Relaxed crystal structures

Ti2CrB6 (P6/mmm), relaxed in r2SCAN:
{"group": "P6/mmm", "cell": {"a": 5.202, "c": 3.181}, "sites": [["Ti", "2c", "1/3", "2/3", 0], ["Cr", "1a", 0, 0, 0], ["B", "6k", 0.3316, 0, 0.5]]}

CeCr2B6 (Immm), relaxed in r2SCAN:
{"group": "Immm", "cell": {"a": 3.061, "b": 6.516, "c": 8.306}, "sites": [["Ce", "2a", 0, 0, 0], ["Cr", "4j", 0.5, 0, 0.3454], ["B", "4h", 0, 0.1418, 0.5], ["B", "8l", 0, 0.2367, 0.3034]]}

Cr2B3 (Cmcm), relaxed in r2SCAN:
{"group": "Cmcm", "cell": {"a": 3.012, "b": 18.014, "c": 2.935}, "sites": [["Cr", "4c", 0, 0.0731, 0.25], ["Cr", "4c", 0, 0.7964, 0.25], ["B", "4c", 0, 0.3812, 0.25], ["B", "4c", 0, 0.4762, 0.25], ["B", "4c", 0, 0.6722, 0.25]]}

CrB4 (Pnnm), relaxed in r2SCAN:
{"group": "Pnnm", "cell": {"a": 4.705, "b": 5.445, "c": 2.846}, "sites": [["Cr", "2a", 0, 0, 0], ["B", "4g", 0.1632, 0.3684, 0], ["B", "4g", 0.2257, 0.6804, 0]]}

Ti2CrB6 (P6/mmm), relaxed in r2SCAN:
{"group": "P6/mmm", "cell": {"a": 3.016, "c": 9.477}, "sites": [["Cr", "1a", 0, 0, 0], ["Ti", "2e", 0, 0, 0.3301], ["B", "4h", "1/3", "2/3", 0.1598], ["B", "2d", "1/3", "2/3", 0.5]]}
